Relaxed surfaces of BiNbO4 (Pnna)

Miller indices refer to the conventional cell with roughly a = 5.7 Å, b = 11.7 Å, c = 5.0 Å. A slab's termination, or an adsorbate's site, needn't be the most stable one. Unless it was free, the lattice is the bulk crystal's, which may come from another functional.

A (010) slab with CO added as an adsorbate (4 Bi, 1 C, 4 Nb and 17 O atoms), relaxed in r2SCAN with the first 17 atoms held:
26
Lattice="5.0156 0 0 0 5.7101 0 0 0 26.508" pbc="T T F"
Bi 3.486 3.994 6.813
O 4.321 0.234 7.238
O 0.347 3.319 7.357
O 2.744 2.27 8.326
O 2.445 4.846 8.485
Nb 3.76 0.81 8.934
Nb 1.086 3.556 9.124
O 0.188 1.842 9.674
O 4.906 4.801 9.713
O 2.905 0.477 10.754
O 2.004 3.334 10.899
Bi 1.454 1.405 11.993
Bi 3.561 4.305 12.015
O 3.011 2.376 13.109
O 2.11 5.233 13.254
O 0.109 0.91 14.295
O 4.828 3.868 14.334
Nb 1.167 5.003 14.945
Nb 3.808 2.077 14.993
O 2.542 0.853 15.518
O 2.233 3.565 15.735
O 4.611 2.386 16.682
O 0.495 5.32 16.812
Bi 1.493 2.556 17.537
C 0.863 4.808 17.979
O 0.859 5.432 19.013

A (010) slab with CO added as an adsorbate (4 Bi, 1 C, 4 Nb and 17 O atoms), relaxed in r2SCAN with the first 17 atoms held:
26
Lattice="5.0156 0 0 0 5.7101 0 0 0 26.508" pbc="T T F"
Bi 3.486 3.994 6.813
O 4.321 0.234 7.238
O 0.347 3.319 7.357
O 2.744 2.27 8.326
O 2.445 4.846 8.485
Nb 3.76 0.81 8.934
Nb 1.086 3.556 9.124
O 0.188 1.842 9.674
O 4.906 4.801 9.713
O 2.905 0.477 10.754
O 2.004 3.334 10.899
Bi 1.454 1.405 11.993
Bi 3.561 4.305 12.015
O 3.011 2.376 13.109
O 2.11 5.233 13.254
O 0.109 0.91 14.295
O 4.828 3.868 14.334
Nb 3.927 2.15 14.885
Nb 1.256 4.898 15.073
O 2.569 0.863 15.528
O 2.273 3.443 15.686
O 4.667 2.39 16.651
O 0.683 5.475 16.767
Bi 1.528 1.71 17.208
O 3.491 4.746 18.875
C 4.45 4.171 19.023

A (010) slab (4 Bi, 4 Nb and 16 O atoms), relaxed in r2SCAN with the first 17 atoms held:
24
Lattice="5.0156 0 0 0 5.7101 0 0 0 26.508" pbc="T T F"
Bi 3.486 3.994 6.813
O 4.321 0.234 7.238
O 0.347 3.319 7.357
O 2.744 2.27 8.326
O 2.445 4.846 8.485
Nb 3.76 0.81 8.934
Nb 1.086 3.556 9.124
O 0.188 1.842 9.674
O 4.906 4.801 9.713
O 2.905 0.477 10.754
O 2.004 3.334 10.899
Bi 1.454 1.405 11.993
Bi 3.561 4.305 12.015
O 3.011 2.376 13.109
O 2.11 5.233 13.254
O 0.109 0.91 14.295
O 4.828 3.868 14.334
Nb 3.733 2.117 14.983
Nb 1.067 5.11 14.967
O 2.515 0.894 15.578
O 2.369 3.558 15.555
O 4.652 2.304 16.681
O 0.663 4.982 16.849
Bi 1.396 3.091 17.356
